Relaxed point defects in PtSiSb (Pbca)

Each is one defect in a periodic cell, named by the atoms that it adds and removes. Nearby atoms may have rearranged, and its site needn't be the most stable one. Unless it was free, the lattice is the bulk crystal's, which may come from another functional.

One Sb vacancy (Pt32Sb31Si32, charge -2, atomic moments summing to 0.6 μB), relaxed in r2SCAN:
95
Lattice="0 -12.7507 0 0 -6.3753 11.5517 -12.7151 -6.3753 0" pbc="T T T"
Si -11.791 -14.248 0.849
Si -5.427 -14.249 0.846
Si -10.466 -11.039 0.847
Si -5.443 -7.88 0.841
Si -4.102 -4.676 0.84
Si -10.46 -17.432 0.892
Si -4.069 -11.089 0.857
Si -11.794 -7.771 0.906
Pt -12.642 -18.298 1.178
Pt -9.601 -15.177 1.235
Pt -12.644 -11.999 1.224
Pt -6.278 -11.997 1.23
Pt -9.617 -8.797 1.223
Pt -3.252 -8.813 1.22
Pt -6.29 -5.628 1.226
Pt -3.245 -2.435 1.232
Sb -7.096 -15.905 2
Sb -8.8 -12.708 1.996
Sb -2.341 -12.723 2.007
Sb -7.112 -9.524 1.993
Sb -0.729 -9.543 1.978
Sb -8.823 -6.337 2.04
Sb -2.432 -6.339 1.989
Sb -0.721 -3.113 1.994
Sb -3.951 -9.494 3.74
Sb -10.302 -15.955 3.757
Sb -3.897 -15.85 3.789
Sb -11.973 -12.707 3.766
Sb -5.619 -12.692 3.762
Sb -10.325 -9.451 3.766
Sb -5.614 -6.336 3.752
Pt -0.121 -15.271 4.516
Pt -6.421 -15.155 4.54
Pt -9.474 -11.966 4.545
Pt -3.109 -11.974 4.536
Pt -6.44 -8.796 4.543
Pt -0.071 -8.81 4.53
Pt -3.106 -5.615 4.541
Pt -9.351 -18.331 4.609
Si -7.221 -17.398 4.912
Si -8.643 -14.25 4.885
Si -2.179 -14.208 4.912
Si -7.29 -11.048 4.914
Si -8.614 -7.857 4.9
Si -2.269 -7.866 4.897
Si -0.92 -4.687 4.939
Si -1.168 -10.823 5.063
Si -11.814 -20.823 6.481
Si -10.433 -17.664 6.633
Si -4.088 -17.639 6.63
Si -11.782 -14.47 6.626
Si -5.424 -14.447 6.629
Si -10.462 -11.267 6.64
Si -4.114 -11.285 6.646
Si -5.446 -8.076 6.632
Pt -9.617 -19.921 6.99
Pt -12.617 -16.743 6.99
Pt -6.262 -16.698 7.01
Pt -9.605 -13.536 6.998
Pt -3.241 -13.526 7
Pt -12.632 -10.368 7.045
Pt -6.289 -10.336 7.002
Pt -3.248 -7.162 6.994
Sb -0.709 -12.845 7.744
Sb -7.1 -19.173 7.776
Sb -8.787 -16.006 7.774
Sb -2.413 -16.005 7.766
Sb -7.102 -12.804 7.768
Sb -8.799 -9.627 7.784
Sb -2.439 -9.632 7.767
Sb -0.737 -6.451 7.762
Sb -10.279 -19.178 9.543
Sb -11.967 -15.987 9.546
Sb -5.613 -9.608 9.549
Sb -11.97 -22.379 9.558
Sb -3.909 -19.171 9.55
Sb -5.611 -15.983 9.554
Sb -10.284 -12.791 9.559
Sb -3.909 -12.8 9.552
Pt -9.456 -23.076 10.337
Pt -6.421 -19.884 10.316
Pt -9.46 -16.705 10.312
Pt -3.104 -16.701 10.31
Pt -6.425 -13.509 10.31
Pt -0.064 -13.524 10.309
Pt -3.09 -10.327 10.31
Pt -0.075 -7.156 10.273
Si -8.61 -20.827 10.703
Si -0.925 -17.659 10.69
Si -7.281 -17.639 10.703
Si -2.245 -14.462 10.696
Si -8.619 -14.442 10.706
Si -7.278 -11.26 10.706
Si -0.905 -11.266 10.699
Si -2.237 -8.073 10.714

One interstitial Pt atom (Pt33Sb32Si32, charge +2), relaxed in r2SCAN:
97
Lattice="0 -12.7507 0 0 -6.3753 11.5517 -12.7151 -6.3753 0" pbc="T T T"
Pt -12.194 -16.011 0.102
Si -10.378 -17.467 0.839
Si -5.427 -14.243 0.839
Si -4.138 -11.06 0.827
Si -11.785 -7.892 0.829
Si -5.458 -7.878 0.846
Si -4.108 -4.682 0.838
Si -11.535 -13.932 0.909
Si -10.458 -11.025 0.852
Pt -6.297 -12.002 1.23
Pt -12.67 -11.942 1.24
Pt -9.603 -8.809 1.238
Pt -6.289 -5.632 1.242
Pt -3.255 -2.433 1.227
Pt -12.656 -18.457 1.279
Pt -9.522 -15.156 1.259
Pt -3.308 -8.833 1.254
Sb -7.061 -15.907 2.013
Sb -8.775 -12.683 2.015
Sb -2.489 -12.714 1.998
Sb -7.102 -9.535 2.011
Sb -8.772 -6.375 2.028
Sb -2.456 -6.348 1.988
Sb -0.755 -3.123 2.006
Sb -0.951 -9.676 2.21
Sb -11.971 -19.083 3.791
Sb -10.27 -15.889 3.795
Sb -3.928 -15.885 3.77
Sb -11.971 -12.731 3.785
Sb -5.629 -12.718 3.779
Sb -10.288 -9.518 3.775
Sb -3.96 -9.511 3.81
Sb -5.63 -6.338 3.783
Pt -9.465 -18.364 4.55
Pt -0.08 -15.182 4.541
Pt -9.464 -11.998 4.539
Pt -3.126 -5.621 4.534
Pt -6.43 -15.179 4.554
Pt -3.124 -11.995 4.556
Pt -6.444 -8.805 4.56
Pt -0.069 -8.79 4.577
Si -7.286 -17.432 4.916
Si -8.604 -14.252 4.931
Si -2.262 -14.251 4.923
Si -7.285 -11.064 4.917
Si -8.617 -7.872 4.918
Si -2.264 -7.873 4.937
Si -0.954 -4.692 4.856
Si -0.928 -11.086 4.951
Si -11.786 -20.806 6.582
Si -4.124 -17.653 6.621
Si -10.458 -17.636 6.631
Si -5.43 -14.463 6.638
Si -10.469 -11.292 6.606
Si -4.107 -11.281 6.645
Si -5.44 -8.084 6.639
Si -11.779 -14.465 6.664
Pt -12.682 -10.399 6.922
Pt -9.593 -19.897 6.996
Pt -12.643 -16.715 7.015
Pt -6.292 -16.712 6.996
Pt -9.596 -13.531 7.009
Pt -3.248 -13.537 7.012
Pt -6.286 -10.347 6.998
Pt -3.259 -7.152 7.004
Sb -8.776 -9.636 7.744
Sb -7.091 -19.171 7.772
Sb -8.79 -16.007 7.78
Sb -2.451 -16.025 7.762
Sb -7.088 -12.811 7.773
Sb -0.749 -12.808 7.781
Sb -2.439 -9.628 7.778
Sb -0.751 -6.445 7.772
Sb -11.765 -22.138 9.16
Sb -3.924 -19.167 9.542
Sb -5.627 -15.973 9.536
Sb -5.615 -9.591 9.54
Sb -10.25 -19.163 9.551
Sb -11.97 -15.974 9.553
Sb -10.273 -12.781 9.564
Sb -3.931 -12.781 9.556
Pt -9.384 -23.064 10.307
Pt -6.408 -19.869 10.31
Pt -9.461 -16.69 10.321
Pt -3.134 -16.697 10.302
Pt -6.433 -13.508 10.315
Pt -0.11 -13.504 10.343
Pt -3.111 -10.317 10.315
Pt -0.075 -7.113 10.306
Si -8.56 -20.821 10.696
Si -0.995 -17.656 10.705
Si -7.279 -17.628 10.699
Si -2.291 -14.456 10.723
Si -8.615 -14.447 10.703
Si -7.253 -11.269 10.709
Si -0.936 -11.241 10.703
Si -2.256 -8.069 10.696

One interstitial Pt atom (Pt33Sb32Si32, charge +4), relaxed in r2SCAN:
97
Lattice="0 -12.7507 0 0 -6.3753 11.5517 -12.7151 -6.3753 0" pbc="T T T"
Si -10.512 -17.453 0.834
Si -11.813 -14.232 0.843
Si -5.34 -14.202 0.755
Si -10.471 -11.061 0.85
Si -11.804 -7.887 0.848
Si -5.422 -7.889 0.846
Si -4.084 -4.686 0.842
Si -4.106 -11.06 0.856
Pt -12.666 -18.392 1.243
Pt -9.649 -15.186 1.213
Pt -12.649 -12.002 1.237
Pt -6.289 -12.017 1.241
Pt -9.622 -8.823 1.23
Pt -3.241 -8.813 1.233
Pt -6.284 -5.624 1.227
Pt -3.242 -2.44 1.246
Sb -8.806 -12.712 2.005
Sb -2.442 -12.724 2.013
Sb -7.105 -9.538 1.995
Sb -0.729 -9.549 2.006
Sb -8.853 -6.372 2.001
Sb -2.434 -6.351 2
Sb -0.739 -3.16 2.019
Sb -7.306 -16.169 2.446
Sb -11.995 -19.09 3.777
Sb -10.271 -15.87 3.811
Sb -3.918 -15.869 3.793
Sb -11.994 -12.7 3.778
Sb -5.622 -12.702 3.772
Sb -10.3 -9.508 3.764
Sb -3.911 -9.512 3.767
Sb -5.609 -6.345 3.773
Pt -0.082 -15.173 4.55
Pt -9.487 -11.976 4.547
Pt -3.114 -11.986 4.546
Pt -6.434 -8.804 4.541
Pt -3.12 -5.603 4.545
Pt -9.48 -18.374 4.556
Pt -6.404 -15.121 4.641
Pt -0.077 -8.794 4.555
Si -2.246 -14.232 4.932
Si -7.303 -11.051 4.902
Si -0.934 -11.05 4.908
Si -8.624 -7.888 4.923
Si -2.254 -7.857 4.927
Si -0.942 -4.671 4.916
Si -7.282 -17.495 5.001
Si -8.604 -14.205 4.963
Si -11.808 -20.823 6.626
Si -10.472 -17.624 6.618
Si -4.106 -17.626 6.631
Si -11.805 -14.436 6.643
Si -10.494 -11.258 6.615
Si -4.116 -11.268 6.608
Si -5.441 -8.054 6.611
Si -5.412 -14.441 6.707
Pt -9.629 -19.894 6.992
Pt -12.649 -16.695 6.987
Pt -6.29 -16.698 7.017
Pt -9.621 -13.503 7.019
Pt -3.244 -13.513 7.017
Pt -12.659 -10.327 6.991
Pt -6.304 -10.337 6.985
Pt -3.254 -7.136 7.001
Sb -8.838 -9.613 7.737
Sb -7.12 -19.176 7.756
Sb -8.805 -15.983 7.781
Sb -2.44 -15.991 7.781
Sb -7.113 -12.773 7.77
Sb -0.746 -12.787 7.764
Sb -2.438 -9.622 7.755
Sb -0.745 -6.408 7.778
Sb -5.447 -9.469 9.387
Sb -12.046 -22.338 9.524
Sb -10.34 -19.087 9.496
Sb -11.992 -15.963 9.541
Sb -5.617 -16.013 9.548
Sb -10.31 -12.812 9.536
Sb -3.874 -19.156 9.55
Sb -3.911 -12.785 9.563
Pt -9.551 -23.058 10.284
Pt -6.427 -19.795 10.266
Pt -9.488 -16.69 10.317
Pt -3.111 -16.692 10.327
Pt -6.412 -13.561 10.313
Pt -0.079 -13.491 10.306
Pt -3.08 -10.302 10.315
Pt -0.072 -7.124 10.323
Si -8.74 -20.738 10.659
Si -7.308 -17.608 10.726
Si -0.942 -17.639 10.723
Si -8.629 -14.476 10.699
Si -2.253 -14.445 10.715
Si -7.567 -11.592 10.668
Si -0.921 -11.25 10.71
Si -2.234 -8.071 10.724
Pt -7.026 -22.218 11.496

One interstitial Pt atom (Pt33Sb32Si32, charge +3, atomic moments summing to 0.6 μB), relaxed in r2SCAN:
97
Lattice="0 -12.7507 0 0 -6.3753 11.5517 -12.7151 -6.3753 0" pbc="T T T"
Pt -12.098 -16.03 0.081
Si -5.426 -14.241 0.832
Si -4.136 -11.061 0.828
Si -11.78 -7.896 0.828
Si -5.454 -7.881 0.846
Si -4.113 -4.686 0.839
Si -10.355 -17.507 0.878
Si -11.513 -13.911 0.872
Si -10.455 -11.028 0.853
Pt -6.297 -12.005 1.23
Pt -12.671 -11.943 1.238
Pt -9.599 -8.814 1.238
Pt -3.298 -8.831 1.245
Pt -6.291 -5.637 1.247
Pt -3.257 -2.437 1.226
Pt -12.656 -18.464 1.285
Pt -9.525 -15.182 1.261
Sb -7.046 -15.912 2.021
Sb -8.774 -12.691 2.016
Sb -2.493 -12.721 2.001
Sb -7.098 -9.541 2.013
Sb -2.455 -6.348 1.988
Sb -0.754 -3.122 2.004
Sb -8.754 -6.404 2.052
Sb -0.934 -9.671 2.177
Sb -11.969 -19.083 3.796
Sb -10.258 -15.89 3.803
Sb -3.929 -15.889 3.772
Sb -11.976 -12.733 3.78
Sb -5.627 -12.72 3.776
Sb -10.285 -9.52 3.775
Sb -3.945 -9.511 3.803
Sb -5.629 -6.342 3.789
Pt -0.081 -15.183 4.536
Pt -9.468 -12.001 4.536
Pt -3.127 -5.622 4.534
Pt -9.462 -18.363 4.558
Pt -6.428 -15.178 4.558
Pt -3.121 -11.996 4.555
Pt -6.44 -8.81 4.565
Pt -0.069 -8.794 4.567
Si -0.957 -4.692 4.848
Si -7.283 -17.433 4.923
Si -2.264 -14.253 4.923
Si -8.597 -14.25 4.934
Si -7.286 -11.069 4.914
Si -0.929 -11.082 4.945
Si -8.616 -7.879 4.929
Si -2.259 -7.869 4.941
Si -11.795 -20.785 6.565
Si -4.125 -17.653 6.62
Si -10.461 -17.626 6.631
Si -5.429 -14.462 6.637
Si -10.478 -11.297 6.598
Si -4.115 -11.278 6.635
Si -5.441 -8.084 6.644
Si -11.786 -14.46 6.655
Pt -12.685 -10.393 6.913
Pt -9.601 -19.89 6.997
Pt -12.649 -16.708 7.011
Pt -6.29 -16.71 6.999
Pt -9.6 -13.533 7.005
Pt -3.25 -13.532 7.011
Pt -6.294 -10.345 6.999
Pt -3.259 -7.15 7.005
Sb -7.092 -19.169 7.774
Sb -8.788 -16.002 7.784
Sb -2.455 -16.021 7.76
Sb -7.092 -12.812 7.774
Sb -0.754 -12.796 7.777
Sb -8.8 -9.637 7.752
Sb -2.453 -9.624 7.782
Sb -0.751 -6.437 7.774
Sb -11.782 -22.103 9.127
Sb -3.925 -19.161 9.541
Sb -10.248 -19.143 9.549
Sb -5.628 -15.972 9.535
Sb -5.634 -9.585 9.544
Sb -11.976 -15.97 9.554
Sb -10.274 -12.791 9.553
Sb -3.936 -12.78 9.554
Pt -9.416 -23.075 10.337
Pt -6.414 -19.865 10.309
Pt -9.462 -16.687 10.323
Pt -3.129 -16.692 10.306
Pt -6.437 -13.507 10.317
Pt -0.104 -13.498 10.336
Pt -3.125 -10.316 10.318
Pt -0.076 -7.11 10.308
Si -8.57 -20.811 10.699
Si -7.28 -17.623 10.702
Si -8.616 -14.447 10.704
Si -2.29 -14.448 10.718
Si -7.265 -11.274 10.711
Si -0.946 -11.237 10.704
Si -2.259 -8.069 10.696
Si -1.007 -17.664 10.756

One interstitial Si atom (Pt32Sb32Si33, charge +2), relaxed in r2SCAN:
97
Lattice="0 -12.7507 0 0 -6.3753 11.5517 -12.7151 -6.3753 0" pbc="T T T"
Si -10.446 -17.433 0.835
Si -11.751 -14.217 0.829
Si -5.421 -14.249 0.85
Si -4.094 -11.057 0.831
Si -5.44 -7.873 0.842
Si -10.437 -11.056 0.875
Si -11.774 -7.874 0.875
Si -4.123 -4.669 0.873
Pt -12.63 -18.368 1.233
Pt -9.589 -15.173 1.228
Pt -12.625 -11.983 1.232
Pt -6.267 -12 1.232
Pt -3.258 -8.802 1.186
Pt -6.291 -5.627 1.242
Pt -3.241 -2.425 1.242
Pt -9.596 -8.803 1.254
Sb -0.738 -9.499 1.864
Sb -2.421 -6.323 1.94
Sb -7.083 -15.904 2
Sb -8.767 -12.711 2.001
Sb -2.419 -12.702 1.994
Sb -7.098 -9.53 2.002
Sb -8.793 -6.334 2.01
Sb -0.727 -3.136 2.018
Sb -11.946 -12.639 3.721
Sb -3.962 -9.552 3.702
Sb -11.966 -19.037 3.793
Sb -10.255 -15.883 3.76
Sb -3.908 -15.839 3.769
Sb -5.602 -12.706 3.766
Sb -10.267 -9.478 3.789
Sb -5.623 -6.313 3.779
Pt -0.127 -8.717 4.326
Pt -6.41 -15.169 4.545
Pt -9.449 -11.963 4.543
Pt -3.079 -11.956 4.538
Pt -6.417 -8.791 4.548
Pt -3.11 -5.551 4.513
Pt -9.458 -18.343 4.562
Pt -0.049 -15.133 4.562
Si -2.365 -7.794 4.626
Si -7.274 -17.414 4.92
Si -8.565 -14.204 4.872
Si -2.228 -14.211 4.912
Si -7.266 -11.046 4.907
Si -8.589 -7.845 4.93
Si -0.901 -4.641 4.878
Si -0.872 -10.998 4.954
Si -11.277 -14.943 6.295
Si -0.914 -8.233 6.538
Si -11.764 -20.8 6.643
Si -4.078 -17.637 6.601
Si -5.415 -14.458 6.631
Si -10.44 -11.274 6.623
Si -4.159 -11.327 6.574
Si -5.404 -8.089 6.623
Si -10.417 -17.624 6.675
Pt -9.575 -19.893 7.025
Pt -6.249 -16.714 6.999
Pt -9.536 -13.536 6.997
Pt -3.237 -13.524 6.998
Pt -12.609 -10.302 6.987
Pt -6.276 -10.334 6.997
Pt -3.206 -7.161 6.98
Pt -12.638 -16.789 7.159
Sb -7.056 -19.179 7.778
Sb -8.717 -16.016 7.849
Sb -2.425 -15.983 7.769
Sb -7.064 -12.798 7.789
Sb -0.747 -12.844 7.828
Sb -8.782 -9.629 7.78
Sb -2.541 -9.78 7.886
Sb -0.742 -6.198 7.961
Sb -11.943 -22.327 9.547
Sb -5.592 -15.972 9.547
Sb -10.251 -12.793 9.542
Sb -10.249 -19.156 9.578
Sb -3.869 -19.182 9.564
Sb -11.939 -15.987 9.646
Sb -3.923 -12.786 9.557
Sb -5.623 -9.602 9.562
Pt -9.446 -23.068 10.32
Pt -6.394 -19.88 10.316
Pt -3.089 -16.691 10.306
Pt -6.42 -13.5 10.321
Pt -0.054 -13.492 10.324
Pt -0.032 -7.134 10.349
Pt -9.429 -16.698 10.365
Pt -3.102 -10.325 10.373
Si -8.578 -20.827 10.704
Si -7.247 -17.631 10.713
Si -0.895 -17.593 10.733
Si -8.596 -14.441 10.725
Si -2.246 -14.43 10.677
Si -7.278 -11.256 10.722
Si -0.906 -11.244 10.735
Si -2.207 -8.08 10.746

One interstitial Si atom (Pt32Sb32Si33, charge +4), loosely relaxed in r2SCAN:
97
Lattice="0 -12.7507 0 0 -6.3753 11.5517 -12.7151 -6.3753 0" pbc="T T T"
Si -10.778 -17.294 0.767
Si -8.428 -17.314 0.761
Si -5.332 -14.16 0.773
Si -10.484 -11.082 0.828
Si -4.112 -11.046 0.839
Si -11.829 -7.91 0.837
Si -5.439 -7.895 0.836
Si -4.081 -4.681 0.834
Si -11.824 -14.253 0.873
Pt -9.594 -15.206 1.239
Pt -12.66 -12.009 1.239
Pt -6.288 -12 1.231
Pt -9.635 -8.852 1.227
Pt -3.265 -8.812 1.238
Pt -6.286 -5.61 1.225
Pt -3.235 -2.434 1.232
Pt -0.009 -12.042 1.26
Sb -8.795 -12.702 2.001
Sb -2.48 -12.72 2.022
Sb -7.091 -9.55 2.007
Sb -0.789 -9.537 2.041
Sb -2.451 -6.35 2.004
Sb -0.752 -3.178 2.024
Sb -6.874 -15.739 2.125
Sb -8.825 -6.579 2.205
Sb -12.015 -19.088 3.803
Sb -10.285 -15.874 3.814
Sb -3.887 -15.87 3.803
Sb -11.989 -12.709 3.78
Sb -5.615 -12.682 3.795
Sb -10.3 -9.525 3.788
Sb -3.925 -9.498 3.785
Sb -5.639 -6.311 3.792
Pt -9.476 -11.989 4.544
Pt -6.43 -8.789 4.549
Pt -3.118 -5.604 4.544
Pt -9.489 -18.341 4.579
Pt -0.074 -15.18 4.562
Pt -6.419 -15.142 4.614
Pt -3.11 -11.976 4.558
Pt -0.071 -8.797 4.557
Si -8.612 -14.234 4.936
Si -2.234 -14.225 4.945
Si -7.296 -11.042 4.9
Si -0.938 -11.042 4.936
Si -2.25 -7.86 4.919
Si -0.937 -4.677 4.916
Si -7.303 -17.415 4.962
Si -8.617 -7.906 4.972
Si -11.789 -20.823 6.637
Si -4.1 -17.64 6.636
Si -11.79 -14.456 6.643
Si -10.479 -11.279 6.626
Si -4.098 -11.26 6.635
Si -5.42 -8.067 6.625
Si -10.466 -17.629 6.666
Si -5.391 -14.457 6.679
Pt -9.603 -19.888 7.012
Pt -12.641 -16.704 7.009
Pt -6.278 -16.698 7.013
Pt -9.609 -13.523 7.008
Pt -3.231 -13.513 7.022
Pt -12.641 -10.338 6.997
Pt -6.278 -10.329 6.979
Pt -3.238 -7.146 6.998
Sb -7.098 -12.791 7.729
Sb -8.795 -9.622 7.728
Sb -7.087 -19.164 7.765
Sb -8.785 -15.994 7.788
Sb -2.429 -15.996 7.775
Sb -0.73 -12.795 7.783
Sb -2.422 -9.623 7.765
Sb -0.737 -6.425 7.769
Sb -12.021 -22.359 9.525
Sb -10.287 -19.145 9.548
Sb -3.895 -19.146 9.538
Sb -11.979 -15.982 9.549
Sb -5.604 -15.992 9.543
Sb -10.291 -12.834 9.539
Sb -5.534 -9.517 9.471
Sb -3.884 -12.792 9.561
Pt -9.471 -23.069 10.271
Pt -6.413 -19.866 10.299
Pt -9.466 -16.691 10.319
Pt -3.105 -16.687 10.317
Pt -6.395 -13.535 10.315
Pt -0.053 -13.516 10.324
Pt -3.093 -10.316 10.314
Pt -0.071 -7.135 10.315
Si -7.12 -11.3 10.354
Si -8.603 -20.758 10.681
Si -0.958 -17.663 10.698
Si -7.281 -17.623 10.701
Si -8.592 -14.465 10.703
Si -2.24 -14.451 10.719
Si -0.92 -11.266 10.705
Si -2.245 -8.076 10.696

One interstitial Si atom (Pt32Sb32Si33, charge +3, atomic moments summing to 0.6 μB), loosely relaxed in r2SCAN:
97
Lattice="0 -12.7507 0 0 -6.3753 11.5517 -12.7151 -6.3753 0" pbc="T T T"
Si -10.444 -17.438 0.831
Si -5.424 -14.252 0.847
Si -11.757 -14.224 0.836
Si -4.096 -11.061 0.832
Si -5.432 -7.874 0.843
Si -10.442 -11.054 0.859
Si -11.774 -7.88 0.878
Si -4.12 -4.674 0.869
Pt -12.631 -18.373 1.232
Pt -9.593 -15.176 1.228
Pt -12.627 -11.988 1.232
Pt -6.272 -12.002 1.228
Pt -9.595 -8.808 1.244
Pt -3.25 -8.81 1.202
Pt -6.287 -5.63 1.242
Pt -3.244 -2.434 1.241
Sb -0.733 -9.517 1.914
Sb -2.419 -6.332 1.946
Sb -7.085 -15.908 2.001
Sb -8.772 -12.71 1.99
Sb -2.425 -12.715 1.985
Sb -7.095 -9.532 1.997
Sb -8.787 -6.339 2.004
Sb -0.731 -3.145 2.017
Sb -11.946 -12.646 3.736
Sb -3.968 -9.561 3.705
Sb -11.957 -19.065 3.776
Sb -10.229 -15.88 3.759
Sb -3.911 -15.85 3.768
Sb -5.611 -12.713 3.759
Sb -10.261 -9.488 3.78
Sb -5.625 -6.32 3.776
Pt -0.103 -8.76 4.416
Pt -6.409 -15.172 4.544
Pt -9.445 -11.969 4.539
Pt -3.094 -11.977 4.528
Pt -6.42 -8.795 4.546
Pt -3.112 -5.562 4.522
Pt -9.459 -18.344 4.555
Pt -0.049 -15.15 4.555
Si -2.378 -7.806 4.649
Si -7.271 -17.417 4.917
Si -8.554 -14.196 4.885
Si -2.232 -14.229 4.911
Si -0.906 -11.063 4.909
Si -7.266 -11.044 4.901
Si -8.59 -7.848 4.921
Si -0.909 -4.648 4.894
Si -11.275 -14.853 6.342
Si -11.758 -20.797 6.63
Si -4.08 -17.626 6.606
Si -5.412 -14.458 6.629
Si -10.43 -11.254 6.621
Si -4.171 -11.334 6.562
Si -0.939 -8.169 6.586
Si -5.416 -8.086 6.624
Si -10.404 -17.626 6.664
Pt -9.573 -19.888 7.016
Pt -6.251 -16.709 6.998
Pt -9.518 -13.505 7.009
Pt -3.237 -13.52 6.997
Pt -12.603 -10.29 6.99
Pt -6.278 -10.333 6.995
Pt -3.218 -7.155 6.985
Pt -12.639 -16.738 7.076
Sb -7.058 -19.173 7.777
Sb -8.713 -16.007 7.839
Sb -2.428 -15.971 7.775
Sb -7.051 -12.792 7.796
Sb -0.739 -12.826 7.804
Sb -8.772 -9.618 7.781
Sb -2.565 -9.773 7.872
Sb -0.758 -6.15 8.001
Sb -5.594 -15.974 9.549
Sb -11.938 -22.322 9.551
Sb -10.248 -19.156 9.569
Sb -3.876 -19.178 9.572
Sb -11.94 -15.981 9.614
Sb -10.241 -12.787 9.551
Sb -3.916 -12.793 9.563
Sb -5.623 -9.603 9.561
Pt -9.444 -23.064 10.32
Pt -6.397 -19.881 10.313
Pt -9.43 -16.695 10.344
Pt -3.09 -16.69 10.314
Pt -6.413 -13.503 10.323
Pt -0.05 -13.492 10.32
Pt -3.095 -10.327 10.365
Pt -0.028 -7.141 10.354
Si -8.579 -20.826 10.704
Si -7.251 -17.635 10.707
Si -0.896 -17.589 10.739
Si -8.59 -14.44 10.724
Si -2.237 -14.437 10.689
Si -7.276 -11.259 10.722
Si -0.904 -11.249 10.723
Si -2.207 -8.081 10.748

One interstitial Sb atom (Pt32Sb33Si32, charge +1), loosely relaxed in r2SCAN:
97
Lattice="0 -12.7507 0 0 -6.3753 11.5517 -12.7151 -6.3753 0" pbc="T T T"
Si -2.561 -12.275 0.25
Si -10.51 -17.486 0.847
Si -11.849 -7.929 0.826
Si -11.868 -14.315 0.871
Si -10.501 -11.118 0.857
Si -4.368 -10.911 0.898
Si -5.51 -7.93 0.879
Si -4.126 -4.796 0.879
Sb -5.543 -14.349 0.952
Pt -12.713 -18.403 1.174
Pt -9.694 -15.239 1.239
Pt -12.673 -12.073 1.244
Pt -9.686 -8.855 1.23
Pt -6.431 -11.932 1.273
Pt -3.307 -8.851 1.255
Pt -6.343 -5.689 1.258
Pt -3.21 -2.62 1.355
Sb -8.864 -12.782 2.029
Sb -8.865 -6.409 2.029
Sb -2.449 -6.418 2.043
Sb -0.735 -3.268 2.044
Sb -7.305 -16.095 2.148
Sb -0.807 -9.593 2.05
Sb -7.218 -9.518 2.059
Sb -2.224 -13.155 2.569
Sb -12.016 -19.148 3.793
Sb -10.352 -15.926 3.793
Sb -11.999 -12.774 3.78
Sb -5.63 -12.76 3.837
Sb -10.34 -9.571 3.779
Sb -4.004 -9.603 3.806
Sb -5.655 -6.404 3.8
Sb -3.984 -15.998 3.873
Pt -9.507 -18.389 4.571
Pt -0.116 -15.251 4.594
Pt -6.485 -15.217 4.601
Pt -9.508 -12.03 4.564
Pt -6.509 -8.857 4.572
Pt -0.122 -8.853 4.569
Pt -3.148 -5.697 4.567
Pt -3.173 -11.987 4.704
Si -7.315 -17.48 4.938
Si -8.663 -14.288 4.934
Si -7.332 -11.109 4.93
Si -2.306 -7.958 4.885
Si -8.681 -7.912 4.924
Si -0.963 -4.76 4.918
Si -0.962 -11.097 4.966
Si -2.317 -14.372 5.071
Si -4.153 -17.714 6.64
Si -11.82 -14.508 6.644
Si -10.505 -11.322 6.644
Si -5.496 -8.144 6.626
Si -11.853 -20.87 6.655
Si -10.501 -17.681 6.654
Si -5.491 -14.5 6.686
Si -4.163 -11.3 6.749
Pt -9.671 -19.95 7.009
Pt -6.323 -16.765 7.035
Pt -12.674 -16.747 7.025
Pt -9.646 -13.575 7.016
Pt -12.686 -10.403 7
Pt -6.343 -10.388 7.03
Pt -3.303 -7.251 6.951
Pt -3.305 -13.569 7.085
Sb -7.167 -19.229 7.736
Sb -0.796 -6.498 7.747
Sb -2.477 -16.072 7.768
Sb -8.829 -16.042 7.795
Sb -7.152 -12.847 7.81
Sb -0.793 -12.829 7.802
Sb -8.84 -9.675 7.781
Sb -2.468 -9.672 7.822
Sb -4.048 -19.251 9.402
Sb -11.931 -22.298 9.474
Sb -10.343 -19.182 9.549
Sb -10.303 -12.827 9.549
Sb -12.018 -16.031 9.559
Sb -5.664 -16.025 9.569
Sb -3.97 -12.827 9.605
Sb -5.657 -9.66 9.556
Pt -6.545 -19.897 10.246
Pt -9.498 -23.113 10.331
Pt -9.515 -16.727 10.328
Pt -3.116 -16.748 10.295
Pt -6.469 -13.558 10.347
Pt -0.12 -13.543 10.332
Pt -0.078 -7.19 10.267
Pt -3.149 -10.359 10.365
Si -0.772 -17.626 10.546
Si -8.705 -20.847 10.708
Si -7.361 -17.668 10.705
Si -8.663 -14.486 10.715
Si -2.296 -14.481 10.74
Si -7.32 -11.306 10.728
Si -0.966 -11.296 10.727
Si -2.328 -8.033 10.768
